Relaxed structures from a DFT study of a Si vacancy near the interface of SiO2 on Si(001) (model 3)

They can include metastable forms and reference structures, such as a clean host or a free molecule. Learned potentials proposed many of the starting structures, and made any amorphous part.

A periodic cell (H6O69Si132, charge -2), relaxed in r2SCAN:
207
Lattice="10.8886 0 0 0 10.8886 0 0.5359 0.1607 30.0152" pbc="T T T"
O 2.588 8.379 0.148
O 8.354 2.681 0.273
Si 3.85 9.347 0.63
Si 4.309 4.239 0.698
Si 1.189 7.627 0.741
Si 9.548 8.81 0.71
Si 1.329 1.248 0.779
Si 7.319 1.5 0.791
Si 7.566 7.335 0.768
Si 9.451 3.779 0.871
Si 2.643 5.608 1.881
Si 5.598 8.188 1.862
Si 8.396 5.523 2.045
Si 8.495 10.694 2.027
Si 5.673 2.775 2.052
Si 2.8 10.851 2.084
Si 0.08 2.619 2.19
Si 4.24 6.771 3.25
Si 9.869 6.964 3.237
Si 1.382 9.248 3.167
Si 4.23 1.377 3.315
Si 1.491 4.12 3.348
Si 6.903 9.529 3.337
Si 7.018 4.134 3.387
Si 9.681 1.207 3.497
Si 8.307 8.093 4.632
Si 2.882 8.161 4.624
Si 2.859 2.723 4.684
Si 8.332 2.693 4.739
Si 5.575 5.439 4.694
Si 0.118 5.49 4.689
Si 0.214 10.694 4.689
Si 5.582 10.908 4.704
Si 1.502 1.29 6.019
Si 1.548 6.788 6.034
Si 4.22 9.501 6.032
Si 9.641 9.458 6.048
Si 6.944 1.36 6.083
Si 4.223 4.073 6.058
Si 9.713 4.067 6.061
Si 6.944 6.802 6.054
Si 0.158 2.667 7.406
Si 5.584 2.721 7.426
Si 2.873 5.433 7.43
Si 8.312 5.412 7.397
Si 0.148 8.122 7.394
Si 5.579 8.159 7.417
Si 2.867 10.861 7.403
Si 8.316 10.861 7.417
Si 4.216 1.35 8.759
Si 9.67 1.335 8.797
Si 1.518 4.036 8.77
Si 6.96 4.072 8.788
Si 4.23 6.8 8.803
Si 9.686 6.759 8.76
Si 1.489 9.501 8.765
Si 6.936 9.519 8.784
Si 2.886 2.701 10.148
Si 11.039 5.391 10.124
Si 8.309 8.124 10.098
Si 5.564 10.904 10.13
Si 8.305 2.705 10.166
Si 5.608 5.433 10.153
Si 2.846 8.163 10.154
Si 11.034 10.851 10.15
Si 1.528 1.33 11.499
Si 6.891 1.373 11.526
Si 4.255 4.067 11.518
Si 9.687 4.065 11.524
Si 1.506 6.746 11.494
Si 6.975 6.793 11.514
Si 9.641 9.47 11.472
Si 4.199 9.565 11.501
Si 11.069 2.687 12.845
Si 10.969 8.063 12.817
Si 5.587 8.201 12.799
Si 8.23 10.818 12.793
Si 2.916 5.43 12.874
Si 8.332 5.432 12.905
Si 2.86 10.902 12.933
Si 5.574 2.753 12.968
Si 9.608 1.292 14.059
Si 1.436 9.415 14.118
Si 1.569 4.038 14.216
Si 4.285 6.874 14.194
Si 6.894 9.506 14.243
Si 6.976 4.141 14.332
Si 9.667 6.772 14.323
Si 4.21 1.394 14.368
Si 10.887 10.729 15.381
Si 8.384 2.656 15.523
Si 2.817 8.157 15.518
Si 11.108 5.373 15.585
Si 5.768 5.741 15.647
Si 8.26 8.171 15.641
Si 3.053 2.958 15.746
Si 5.592 10.889 15.668
O 1.064 0.845 16.127
Si 10.114 3.629 16.777
Si 7.273 1.137 16.924
Si 4.22 4.614 16.859
Si 1.792 6.545 16.892
Si 4.008 9.619 16.88
Si 9.401 9.737 16.897
Si 0.828 1.994 17.241
O 2.344 2.59 17.245
Si 6.905 7.118 17.263
O 3.016 5.591 17.433
O 8.353 10.893 17.444
H 3.104 10.55 17.613
O 5.012 3.991 18.145
H 9.709 4.006 18.145
O 6.759 1.983 18.232
O 1.07 7.183 18.213
O 9.993 8.98 18.236
Si 5.37 8.527 18.384
O 11.216 1.229 18.58
Si 6.307 3.39 18.889
O 7.549 4.444 18.931
O 9.549 6.424 18.969
Si 10.612 7.66 18.956
Si 7.969 6.015 19.147
O 5.986 9.802 19.252
O 4.741 7.516 19.533
Si 10.914 1.22 20.16
O 5.832 3.108 20.394
O 9.318 1.153 20.499
O 11.028 8.106 20.457
O 7.707 6.313 20.743
Si 5.644 10.387 20.73
O 4.658 0.776 20.764
O 0.653 2.572 20.753
O 0.687 10.748 20.76
O 3.244 2.938 21.039
Si 4.539 7.658 21.139
Si 4.713 2.325 21.247
O 1.581 4.942 21.439
Si 10.917 9.412 21.407
O 7.027 10.877 21.384
O 3.016 7.247 21.496
O 4.9 9.192 21.546
Si 8.586 0.241 21.637
Si 1.781 3.325 21.622
O 9.337 9.694 21.655
O 5.495 6.672 21.976
Si 6.99 6.107 22.193
Si 2.32 6.06 22.35
O 6.951 4.549 22.652
O 5.211 2.495 22.779
O 0.767 9.143 22.806
O 8.753 0.976 23.055
O 1.549 2.816 23.133
O 3.465 5.24 23.144
O 7.674 6.961 23.387
O 1.326 6.682 23.451
Si 6.184 3.488 23.623
H 1.953 3.261 23.887
Si 0.635 8.042 23.984
O 9.986 7.712 24.25
Si 8.116 1.224 24.518
O 7.214 2.568 24.452
O 5.301 4.325 24.686
Si 3.902 5.128 24.694
Si 8.547 7.212 24.738
O 7.215 10.814 24.918
O 4.071 6.598 25.319
O 1.311 8.596 25.317
O 2.699 4.274 25.369
O 9.354 1.478 25.516
O 8.672 5.813 25.55
O 7.945 8.386 25.685
O 5.435 8.855 25.686
H 2.827 10.572 25.728
Si 6.872 9.584 25.935
O 0.717 2.801 26.262
Si 4.547 7.697 26.419
Si 2.141 9.467 26.41
Si 10.126 2.267 26.704
Si 2 3.678 26.715
O 9.266 3.608 27.022
Si 8.926 5.198 27.042
O 3.247 8.437 27.029
O 3.084 2.698 27.393
O 5.243 4.223 27.448
O 6.868 10.233 27.415
O 5.405 6.894 27.532
O 1.137 10.073 27.507
O 1.64 4.927 27.663
O 10.148 6.039 27.703
O 5.344 1.517 27.797
O 10.3 1.18 27.89
O 7.558 5.382 27.864
Si 4.537 2.891 28.079
Si 5.981 5.503 28.151
Si 6.108 0.266 28.526
Si 0.537 5.631 28.645
Si 11.031 10.776 28.588
O 10.005 9.663 29.156
O 5.035 10.223 29.293
O 1.209 6.878 29.395
H 7.789 7.249 29.353
O 7.217 0.92 29.487
O 4.381 3.218 29.647
O 10.888 4.464 29.616
O 5.697 5.451 29.742
H 2.454 2.332 29.826
O 0.965 0.389 29.868

A periodic cell (H6O69Si132, charge -1, net moment 1 μB), relaxed in r2SCAN:
207
Lattice="10.8886 0 0 0 10.8886 0 0.5359 0.1607 30.0152" pbc="T T T"
O 8.346 2.726 0.226
Si 3.867 9.184 0.541
Si 1.285 1.249 0.685
Si 4.414 4.138 0.664
Si 7.357 7.346 0.75
Si 1.968 7.383 0.674
Si 9.059 9.012 0.732
Si 7.264 1.584 0.769
Si 9.432 3.818 0.866
O 1.216 8.292 1.833
Si 2.85 5.462 1.858
Si 2.883 10.892 1.881
Si 8.31 5.549 2.001
Si 5.519 8.185 1.956
Si 0.056 2.604 2.148
Si 5.688 2.771 2.06
Si 8.286 10.804 2.052
Si 1.597 9.336 3.111
Si 9.721 6.983 3.225
Si 4.224 1.368 3.28
Si 1.454 4.124 3.292
Si 4.263 6.706 3.314
Si 7.014 4.133 3.396
Si 6.815 9.548 3.392
Si 9.648 1.201 3.46
Si 2.817 2.711 4.631
Si 10.946 5.505 4.624
Si 2.876 8.084 4.645
Si 0.148 10.621 4.598
Si 5.512 0.026 4.738
Si 8.32 2.681 4.729
Si 5.582 5.393 4.742
Si 8.224 8.093 4.653
Si 1.468 1.237 5.941
Si 4.182 4.033 6.05
Si 9.698 4.059 6.034
Si 1.478 6.762 6.021
Si 9.602 9.428 6.032
Si 4.171 9.489 6.046
Si 6.913 1.36 6.078
Si 6.909 6.787 6.086
Si 11.016 2.625 7.358
Si 5.55 2.705 7.429
Si 2.828 5.408 7.405
Si 8.297 5.394 7.394
Si 5.53 8.139 7.427
Si 10.995 8.107 7.392
Si 2.811 10.846 7.392
Si 8.286 10.848 7.398
Si 4.178 1.327 8.748
Si 1.484 3.998 8.74
Si 9.638 1.32 8.779
Si 6.93 4.061 8.781
Si 9.656 6.742 8.762
Si 4.179 6.777 8.796
Si 1.445 9.487 8.762
Si 6.904 9.506 8.771
Si 2.855 2.685 10.136
Si 5.575 5.423 10.144
Si 11.014 5.363 10.107
Si 2.808 8.149 10.146
Si 8.275 8.111 10.091
Si 10.996 10.842 10.145
Si 5.532 10.887 10.12
Si 8.276 2.691 10.154
Si 1.497 1.318 11.492
Si 6.86 1.36 11.514
Si 4.226 4.053 11.508
Si 9.657 4.051 11.515
Si 1.476 6.727 11.483
Si 6.941 6.783 11.508
Si 4.17 9.549 11.494
Si 9.607 9.46 11.466
Si 11.042 2.679 12.839
Si 10.943 8.051 12.806
Si 5.561 8.193 12.798
Si 8.198 10.809 12.787
Si 2.894 5.423 12.867
Si 8.305 5.423 12.896
Si 2.834 10.891 12.925
Si 5.548 2.742 12.96
Si 9.58 1.284 14.051
Si 1.414 9.403 14.112
Si 1.546 4.034 14.207
Si 4.262 6.865 14.194
Si 6.867 9.5 14.243
Si 6.949 4.135 14.325
Si 9.643 6.766 14.313
Si 4.186 1.383 14.362
Si 10.866 10.725 15.372
Si 8.359 2.652 15.515
Si 2.802 8.153 15.52
Si 11.089 5.375 15.576
Si 5.751 5.74 15.648
Si 8.244 8.169 15.633
Si 3.035 2.957 15.736
Si 5.567 10.884 15.672
O 1.042 0.847 16.11
Si 10.091 3.631 16.76
Si 7.253 1.138 16.925
Si 4.204 4.609 16.86
Si 1.775 6.542 16.892
Si 3.994 9.609 16.897
Si 9.384 9.736 16.891
Si 0.806 1.999 17.223
O 2.324 2.59 17.23
Si 6.9 7.119 17.262
O 2.998 5.585 17.429
O 8.335 10.891 17.434
H 3.081 10.542 17.617
O 4.998 3.984 18.143
H 9.688 4.009 18.128
O 6.748 1.985 18.235
O 1.058 7.186 18.211
O 9.978 8.981 18.228
Si 5.384 8.537 18.402
O 11.188 1.246 18.564
Si 6.298 3.396 18.89
O 7.54 4.449 18.919
O 9.544 6.431 18.978
Si 10.604 7.67 18.958
Si 7.966 6.015 19.152
O 6 9.822 19.257
O 4.802 7.516 19.566
Si 10.918 1.248 20.15
O 5.834 3.132 20.402
O 9.33 1.186 20.521
O 11.025 8.133 20.453
O 0.668 2.602 20.728
Si 5.671 10.411 20.737
O 0.703 10.777 20.736
O 4.679 0.795 20.768
O 7.709 6.298 20.752
O 3.251 2.949 21.057
Si 4.585 7.68 21.169
Si 4.721 2.34 21.257
O 1.6 4.973 21.417
Si 10.944 9.445 21.398
O 7.053 10.9 21.399
O 3.055 7.272 21.5
Si 1.783 3.355 21.611
O 4.932 9.218 21.562
Si 8.609 0.276 21.666
O 9.373 9.736 21.696
O 5.54 6.719 22.042
Si 7.024 6.107 22.217
Si 2.337 6.086 22.332
O 6.952 4.551 22.679
O 5.215 2.503 22.793
O 0.837 9.182 22.779
O 8.77 1.021 23.084
O 1.519 2.867 23.127
O 3.475 5.258 23.132
O 1.342 6.709 23.435
O 7.771 6.918 23.407
Si 6.176 3.496 23.645
H 1.914 3.323 23.877
Si 0.698 8.093 23.962
O 10.043 7.822 24.26
Si 8.139 1.264 24.549
O 7.196 2.579 24.495
O 5.285 4.339 24.704
Si 3.914 5.184 24.678
Si 8.64 7.231 24.742
O 7.276 10.824 24.95
O 4.124 6.663 25.279
O 1.414 8.634 25.285
O 2.687 4.406 25.399
O 9.368 1.575 25.554
O 8.871 5.864 25.593
O 7.97 8.367 25.69
O 5.47 8.889 25.789
H 2.841 10.618 25.931
Si 6.936 9.588 25.958
O 0.769 2.873 26.309
Si 4.577 7.694 26.448
Si 2.152 9.444 26.478
Si 10.18 2.325 26.739
Si 2.053 3.757 26.744
O 9.375 3.685 27.13
Si 9.066 5.284 27.102
O 3.26 8.398 27.093
O 3.164 2.756 27.336
O 7.004 10.237 27.438
O 5.442 4.113 27.462
O 5.39 6.812 27.543
O 1.069 9.934 27.574
O 5.3 1.4 27.778
O 1.744 4.97 27.774
O 10.273 6.136 27.811
O 10.373 1.196 27.893
O 7.663 5.487 27.865
Si 4.609 2.838 28.049
Si 6.079 5.458 28.137
Si 6.136 0.202 28.512
Si 10.981 10.738 28.602
Si 0.669 5.723 28.747
O 9.85 9.72 29.16
O 5.125 10.04 29.222
H 7.549 7.327 29.337
O 7.152 0.959 29.502
O 1.409 6.965 29.529
H 2.322 2.303 29.648
O 4.406 3.149 29.622
O 10.976 4.591 29.734
O 5.792 5.367 29.73
O 0.918 0.281 29.915

A periodic cell (H6O69Si132, charge -1, net moment 1 μB), relaxed in r2SCAN:
207
Lattice="10.8886 0 0 0 10.8886 0 0.5359 0.1607 30.0152" pbc="T T T"
O 8.38 2.598 0.315
Si 9.01 9.015 0.537
Si 4.083 9.41 0.626
Si 1.261 1.226 0.69
Si 4.332 4.125 0.739
Si 7.332 7.309 0.706
Si 7.237 1.52 0.787
Si 9.446 3.707 0.88
Si 10.768 7.66 1.248
Si 2.699 5.425 1.786
O 1.142 8.53 1.826
Si 2.923 0.076 1.921
Si 8.243 5.433 1.93
Si 5.545 8.138 1.968
Si 8.296 10.711 2.024
Si 5.683 2.733 2.056
Si 0.11 2.584 2.193
Si 1.666 9.412 3.145
Si 4.2 6.609 3.208
Si 9.755 6.659 3.204
Si 4.284 1.357 3.341
Si 1.617 4.004 3.319
Si 9.668 1.147 3.427
Si 6.998 4.069 3.401
Si 6.888 9.451 3.396
Si 0.203 5.339 4.641
Si 2.923 8.037 4.598
Si 8.371 8.053 4.604
Si 0.208 10.653 4.632
Si 2.894 2.642 4.725
Si 8.347 2.628 4.708
Si 5.588 5.399 4.696
Si 5.579 10.839 4.731
Si 1.534 1.203 6.008
Si 9.734 3.988 6.034
Si 1.536 6.73 6.007
Si 7.003 6.729 6.027
Si 4.221 9.424 6.027
Si 9.696 9.394 6.032
Si 6.957 1.309 6.074
Si 4.253 4.022 6.068
Si 0.187 2.597 7.383
Si 5.609 2.669 7.431
Si 8.351 5.345 7.385
Si 2.885 5.384 7.409
Si 0.174 8.062 7.397
Si 5.622 8.097 7.386
Si 2.876 10.776 7.407
Si 8.343 10.804 7.388
Si 4.232 1.29 8.745
Si 9.692 1.278 8.778
Si 1.538 3.981 8.751
Si 6.989 4.017 8.783
Si 4.257 6.746 8.777
Si 9.707 6.701 8.755
Si 1.512 9.432 8.775
Si 6.959 9.47 8.762
Si 2.907 2.651 10.133
Si 11.065 5.337 10.116
Si 5.631 5.384 10.138
Si 2.884 8.106 10.149
Si 8.326 8.075 10.085
Si 11.055 10.803 10.141
Si 5.587 10.854 10.116
Si 8.333 2.652 10.157
Si 1.546 1.288 11.49
Si 6.912 1.328 11.514
Si 4.276 4.022 11.504
Si 9.708 4.019 11.518
Si 1.534 6.696 11.487
Si 6.989 6.751 11.505
Si 9.656 9.427 11.46
Si 4.225 9.521 11.496
Si 11.091 2.649 12.841
Si 10.994 8.026 12.804
Si 5.609 8.162 12.8
Si 8.249 10.777 12.786
Si 2.944 5.388 12.868
Si 8.352 5.393 12.895
Si 2.884 10.864 12.924
Si 5.598 2.716 12.957
Si 9.624 1.259 14.05
Si 1.455 9.383 14.113
Si 1.59 4.007 14.209
Si 4.303 6.839 14.195
Si 6.913 9.473 14.242
Si 6.992 4.113 14.328
Si 9.685 6.743 14.311
Si 4.232 1.363 14.357
Si 10.906 10.703 15.376
Si 8.401 2.628 15.514
Si 2.837 8.128 15.518
Si 11.132 5.353 15.573
Si 8.278 8.141 15.638
Si 3.08 2.936 15.734
Si 5.79 5.72 15.653
Si 5.612 10.865 15.664
O 1.076 0.825 16.12
Si 10.13 3.612 16.759
Si 7.29 1.119 16.927
Si 4.24 4.59 16.863
Si 1.806 6.523 16.901
Si 4.024 9.602 16.875
Si 9.418 9.713 16.89
Si 0.848 1.984 17.228
O 2.368 2.569 17.226
Si 6.92 7.106 17.274
O 3.031 5.564 17.43
O 8.371 10.87 17.433
H 3.11 10.541 17.584
O 5.031 3.966 18.146
H 9.718 3.998 18.123
O 6.782 1.968 18.234
O 1.082 7.156 18.223
O 10.013 8.96 18.224
Si 5.385 8.533 18.397
O 0.353 1.248 18.579
Si 6.328 3.375 18.897
O 7.569 4.431 18.931
O 9.562 6.416 18.989
Si 10.627 7.65 18.966
Si 7.984 6.001 19.161
O 5.995 9.817 19.255
O 4.753 7.528 19.548
Si 10.938 1.245 20.159
O 5.857 3.107 20.406
O 9.34 1.181 20.483
O 11.031 8.126 20.461
Si 5.663 10.408 20.736
O 0.709 10.768 20.748
O 4.669 0.791 20.779
O 0.679 2.589 20.767
O 7.706 6.298 20.753
O 3.264 2.963 21.052
Si 4.55 7.681 21.155
Si 4.727 2.339 21.264
Si 10.932 9.441 21.403
O 7.049 10.908 21.381
O 1.603 4.964 21.462
O 3.028 7.274 21.516
Si 8.606 0.289 21.636
Si 1.802 3.348 21.639
O 4.925 9.211 21.556
O 9.36 9.743 21.678
O 5.503 6.695 21.996
Si 6.993 6.12 22.208
Si 2.325 6.092 22.373
O 6.929 4.574 22.693
O 5.208 2.516 22.801
O 0.795 9.181 22.799
O 8.774 1.068 23.034
O 1.574 2.843 23.156
O 3.457 5.288 23.202
O 7.697 6.975 23.391
O 1.313 6.716 23.456
Si 6.157 3.516 23.66
H 1.921 3.331 23.909
Si 0.643 8.089 23.978
O 9.99 7.788 24.253
Si 8.145 1.292 24.505
O 7.201 2.606 24.487
O 5.262 4.338 24.731
Si 3.912 5.226 24.748
Si 8.564 7.255 24.735
O 7.273 10.844 24.86
O 4.169 6.71 25.316
O 1.325 8.64 25.312
O 9.384 1.58 25.508
O 2.673 4.517 25.512
O 8.727 5.876 25.577
O 7.934 8.416 25.682
O 5.443 8.958 25.806
H 2.757 10.662 25.823
Si 6.912 9.655 25.916
O 0.643 3.101 26.33
Si 2.096 9.507 26.441
Si 4.544 7.776 26.484
Si 10.105 2.402 26.711
Si 1.942 3.929 26.836
O 9.149 3.661 27.077
Si 8.864 5.26 27.078
O 3.215 8.495 27.072
O 6.986 10.388 27.354
O 2.968 2.852 27.469
O 5.165 4.258 27.486
O 1.046 10.032 27.549
O 5.232 1.529 27.714
O 5.297 6.937 27.651
O 1.612 5.179 27.84
O 7.463 5.466 27.822
O 10.372 1.3 27.869
O 10.037 6.083 27.853
Si 4.463 2.913 28.086
Si 5.906 5.526 28.197
Si 6.146 0.374 28.429
Si 10.94 10.826 28.559
Si 11.286 5.682 28.83
O 9.743 9.826 29.018
H 7.504 7.221 29.314
O 5.223 10.231 29.254
O 7.189 1.11 29.392
H 2.309 2.248 29.642
O 10.85 4.334 29.592
O 4.385 3.111 29.682
O 5.717 5.362 29.795
O 0.83 0.291 29.931
O 0.73 6.872 29.897

A periodic cell (H6O69Si132, charge -1, net moment 1 μB), relaxed in r2SCAN:
207
Lattice="10.8886 0 0 0 10.8886 0 0.5359 0.1607 30.0152" pbc="T T T"
O 2.849 8.206 0.131
O 8.33 2.735 0.276
Si 3.976 9.33 0.625
Si 1.286 1.198 0.714
Si 4.339 4.193 0.677
Si 9.052 9.063 0.658
Si 7.224 1.613 0.77
Si 7.423 7.323 0.762
Si 9.446 3.793 0.893
Si 1.655 7.356 0.897
Si 2.758 5.456 1.95
Si 8.379 5.547 2.033
Si 5.577 8.166 1.951
Si 2.799 10.819 1.988
Si 8.264 10.813 2.044
Si 5.631 2.789 2.066
Si 0.067 2.573 2.162
Si 1.399 9.107 2.976
Si 9.851 6.938 3.242
Si 4.199 1.33 3.293
Si 4.27 6.699 3.304
Si 1.457 4.05 3.363
Si 7.021 4.117 3.383
Si 6.856 9.51 3.405
Si 9.654 1.168 3.459
Si 2.83 8.064 4.582
Si 8.29 8.063 4.643
Si 0.16 10.565 4.568
Si 8.315 2.647 4.725
Si 2.835 2.659 4.678
Si 5.588 5.374 4.731
Si 10.964 5.432 4.685
Si 5.518 10.879 4.728
Si 1.462 1.186 5.946
Si 1.502 6.729 6.027
Si 9.628 9.409 6.039
Si 4.146 9.454 6.007
Si 6.912 1.327 6.076
Si 4.198 4.015 6.059
Si 9.681 4.01 6.06
Si 6.932 6.763 6.063
Si 11.018 2.584 7.366
Si 5.56 2.679 7.432
Si 2.845 5.385 7.417
Si 8.293 5.368 7.401
Si 5.531 8.117 7.391
Si 11.012 8.077 7.394
Si 2.815 10.81 7.39
Si 8.294 10.825 7.396
Si 4.18 1.302 8.742
Si 1.488 3.972 8.738
Si 9.641 1.291 8.787
Si 6.932 4.036 8.789
Si 9.661 6.718 8.759
Si 4.198 6.758 8.792
Si 1.455 9.458 8.767
Si 6.9 9.481 8.755
Si 2.858 2.66 10.134
Si 11.018 5.34 10.106
Si 5.58 5.401 10.147
Si 2.822 8.125 10.147
Si 8.274 8.089 10.082
Si 11.002 10.814 10.147
Si 5.535 10.865 10.113
Si 8.282 2.67 10.158
Si 1.499 1.298 11.492
Si 6.861 1.34 11.511
Si 4.225 4.034 11.506
Si 9.661 4.032 11.517
Si 1.481 6.706 11.48
Si 6.945 6.764 11.508
Si 9.605 9.437 11.462
Si 4.175 9.531 11.494
Si 11.045 2.661 12.839
Si 10.944 8.033 12.802
Si 5.563 8.175 12.798
Si 8.199 10.79 12.784
Si 2.894 5.403 12.867
Si 8.309 5.407 12.896
Si 2.838 10.874 12.924
Si 5.549 2.726 12.957
Si 9.578 1.268 14.046
Si 1.412 9.388 14.109
Si 1.545 4.018 14.209
Si 4.261 6.85 14.193
Si 6.866 9.485 14.242
Si 6.948 4.122 14.324
Si 9.643 6.753 14.313
Si 4.186 1.371 14.36
Si 10.864 10.712 15.368
Si 8.358 2.638 15.509
Si 2.798 8.138 15.517
Si 11.089 5.363 15.575
Si 5.75 5.729 15.649
Si 8.241 8.155 15.633
Si 3.036 2.945 15.736
Si 5.567 10.874 15.669
O 1.038 0.838 16.104
Si 10.087 3.62 16.756
Si 7.251 1.129 16.924
Si 4.202 4.598 16.861
Si 1.77 6.531 16.895
Si 3.986 9.604 16.885
Si 9.38 9.726 16.887
Si 0.802 1.99 17.218
O 2.322 2.577 17.228
Si 6.89 7.114 17.265
O 2.994 5.573 17.43
O 8.332 10.881 17.432
H 3.071 10.539 17.6
O 4.996 3.977 18.144
H 9.677 3.998 18.123
O 6.75 1.981 18.232
O 1.051 7.172 18.215
O 9.975 8.971 18.222
Si 5.368 8.538 18.397
O 11.182 1.24 18.559
Si 6.295 3.388 18.892
O 7.534 4.446 18.931
O 9.534 6.424 18.981
Si 10.595 7.661 18.958
Si 7.955 6.014 19.158
O 5.98 9.824 19.253
O 4.769 7.524 19.557
Si 10.904 1.251 20.142
O 5.827 3.119 20.402
O 9.314 1.194 20.502
O 11.005 8.133 20.453
O 0.657 2.602 20.722
Si 5.648 10.415 20.733
O 0.683 10.778 20.732
O 4.651 0.795 20.769
O 7.692 6.313 20.755
O 3.239 2.962 21.05
Si 4.553 7.686 21.161
Si 4.703 2.342 21.256
O 1.581 4.978 21.411
Si 10.916 9.45 21.392
O 7.03 10.915 21.388
O 3.024 7.283 21.498
Si 8.587 0.291 21.649
Si 1.77 3.361 21.605
O 4.914 9.221 21.557
O 9.345 9.747 21.68
O 5.505 6.715 22.025
Si 6.992 6.12 22.214
Si 2.307 6.095 22.331
O 6.926 4.564 22.669
O 5.193 2.512 22.792
O 0.796 9.189 22.778
O 8.753 1.047 23.061
O 1.51 2.872 23.122
O 3.442 5.274 23.142
O 1.299 6.714 23.424
O 7.712 6.939 23.416
Si 6.151 3.513 23.64
H 1.895 3.336 23.872
Si 0.649 8.094 23.954
O 9.994 7.817 24.246
Si 8.125 1.292 24.527
O 7.181 2.606 24.485
O 5.26 4.355 24.699
Si 3.894 5.212 24.686
Si 8.586 7.255 24.748
O 7.258 10.854 24.921
O 4.117 6.695 25.271
O 1.352 8.636 25.28
O 2.669 4.453 25.426
O 9.355 1.598 25.533
O 8.801 5.896 25.614
O 7.938 8.408 25.691
O 5.439 8.937 25.756
H 2.769 10.655 25.846
Si 6.901 9.633 25.937
O 0.701 2.975 26.304
Si 4.543 7.751 26.429
Si 2.106 9.486 26.434
Si 10.132 2.374 26.726
Si 1.993 3.834 26.763
O 3.226 8.464 27.047
O 9.274 3.697 27.12
Si 8.97 5.295 27.118
O 3.065 2.804 27.385
O 6.946 10.302 27.41
O 5.304 4.206 27.462
O 5.354 6.898 27.547
O 1.032 9.992 27.531
O 5.261 1.487 27.766
O 1.68 5.067 27.775
O 10.352 1.256 27.882
O 7.564 5.488 27.873
O 10.161 6.131 27.869
Si 4.528 2.901 28.058
Si 5.983 5.524 28.149
Si 6.128 0.305 28.49
Si 10.956 10.789 28.568
Si 0.564 5.71 28.786
O 9.799 9.776 29.096
O 5.154 10.184 29.293
O 7.187 1.057 29.432
H 7.628 7.266 29.354
O 4.365 3.192 29.639
H 2.379 2.235 29.697
O 10.945 4.479 29.688
O 5.699 5.435 29.745
O 1.189 6.929 29.682
O 0.881 0.287 29.901
